Relaxed surfaces of Ag4SnSe5 (I4/m)

Miller indices refer to the conventional cell with roughly a = 8.9 Å, c = 5.6 Å. A slab's termination, or an adsorbate's site, needn't be the most stable one. Unless it was free, the lattice is the bulk crystal's, which may come from another functional.

A (312) slab with CO added as an adsorbate (16 Ag, 1 C, 1 O, 20 Se and 4 Sn atoms), relaxed in RPBE with the first 26 atoms held:
42
Lattice="7.0411 0 0 2.5761 16.5133 0 0 0 22.5308" pbc="T T F"
Se 5.761 2.051 5.77
Se 2.867 5.07 5.867
Sn 8.746 12.873 5.895
Se 3.953 14.299 5.928
Ag 0.874 3.45 6.114
Ag 0.819 0.247 6.615
Ag 5.013 0.045 7.231
Sn 4.394 3.691 7.465
Se 2.549 10.795 7.551
Ag 2.427 6.697 7.858
Se 7.304 14.12 7.902
Se 6.614 5.061 8.012
Ag 4.872 12.93 7.966
Ag 7.212 9.742 8.139
Se 2.578 1.611 8.194
Se 4.993 8.287 8.177
Ag 1.252 3.151 9.935
Se 3.506 4.673 9.896
Se 1.557 8.17 9.856
Se 5.925 1.602 10.015
Sn 3.692 9.859 10.015
Ag 8.552 13.192 9.974
Ag 3.557 0.053 10.096
Ag 5.874 6.525 10.057
Se 3.879 15.044 10.135
Se 5.828 11.547 10.175
Se 7.447 5.077 11.586
Ag 7.137 9.725 11.704
Se 2.243 11.373 11.736
Ag 4.878 3.209 11.78
Sn 9.422 16.421 11.78
Se 4.854 8.18 11.897
Ag 2.578 6.62 11.969
Ag 4.542 13.153 11.966
Se 7.086 15.384 12.25
Ag 3.4 1.025 13.35
Ag 7.449 3.307 13.489
Se 0.807 0.789 13.98
C 4.719 13.119 14.076
Se 2.477 4.997 14.191
Se 4.28 3.45 14.257
O 4.725 12.941 15.205

A (312) slab with CO added as an adsorbate (16 Ag, 1 C, 1 O, 20 Se and 4 Sn atoms), relaxed in RPBE with the first 24 atoms held:
42
Lattice="7.0411 0 0 2.5761 16.5133 0 0 0 22.5308" pbc="T T F"
Se 4.871 2.694 5.763
Se 0.83 0.573 6.027
Se 3.105 4.256 6.361
Ag 3.422 0.541 6.566
Ag 0.559 3.083 6.692
Se 7.127 15.126 7.945
Ag 2.648 6.65 8.06
Se 4.857 8.174 8.138
Se 2.246 11.336 8.249
Ag 4.547 3.165 8.325
Se 7.539 5.098 8.344
Ag 7.117 9.717 8.286
Ag 4.291 13.052 8.259
Sn 9.394 16.34 8.257
Ag 3.557 0.053 9.935
Se 5.828 11.547 9.856
Se 3.879 15.044 9.896
Se 5.925 1.602 10.015
Ag 5.874 6.525 9.974
Sn 3.692 9.859 10.015
Ag 1.252 3.151 10.096
Se 3.506 4.673 10.135
Ag 8.552 13.192 10.057
Se 1.557 8.17 10.175
Se 2.553 1.623 11.839
Ag 7.174 9.878 11.802
Se 6.507 5.061 12.012
Ag 4.923 13.147 12.05
Ag 2.125 6.553 12.154
Se 7.426 14.108 12.195
Se 4.762 8.76 12.406
Sn 4.32 3.686 12.626
Se 2.463 11.193 12.612
Ag 4.987 0.094 12.731
Ag 0.741 0.409 13.516
C 3.747 9.981 13.617
Ag 0.761 3.484 14.015
Se 2.77 5.082 14.19
Se 4.014 14.489 14.155
Se 5.658 2.048 14.337
Sn 8.743 13.23 14.481
O 3.889 10.01 14.804

A (312) slab (16 Ag, 20 Se and 4 Sn atoms), relaxed in RPBE with the first 26 atoms held:
40
Lattice="7.0411 0 0 2.5761 16.5133 0 0 0 22.5308" pbc="T T F"
Se 5.761 2.051 5.77
Se 2.867 5.07 5.867
Sn 8.746 12.873 5.895
Se 3.953 14.299 5.928
Ag 0.874 3.45 6.114
Ag 0.819 0.247 6.615
Ag 5.013 0.045 7.231
Sn 4.394 3.691 7.465
Se 2.549 10.795 7.551
Ag 2.427 6.697 7.858
Se 7.304 14.12 7.902
Se 6.614 5.061 8.012
Ag 4.872 12.93 7.966
Ag 7.212 9.742 8.139
Se 2.578 1.611 8.194
Se 4.993 8.287 8.177
Ag 1.252 3.151 9.935
Se 3.506 4.673 9.896
Se 1.557 8.17 9.856
Se 5.925 1.602 10.015
Sn 3.692 9.859 10.015
Ag 8.552 13.192 9.974
Ag 3.557 0.053 10.096
Ag 5.874 6.525 10.057
Se 3.879 15.044 10.135
Se 5.828 11.547 10.175
Se 7.438 5.071 11.59
Ag 7.108 9.698 11.72
Ag 4.855 3.194 11.778
Se 2.239 11.347 11.774
Ag 4.288 13.06 11.773
Sn 9.391 16.403 11.785
Se 4.836 8.165 11.898
Ag 2.561 6.618 11.973
Se 7.06 15.341 12.232
Ag 3.37 0.984 13.331
Ag 7.417 3.291 13.486
Se 0.781 0.774 13.979
Se 2.456 4.977 14.187
Se 4.249 3.417 14.254
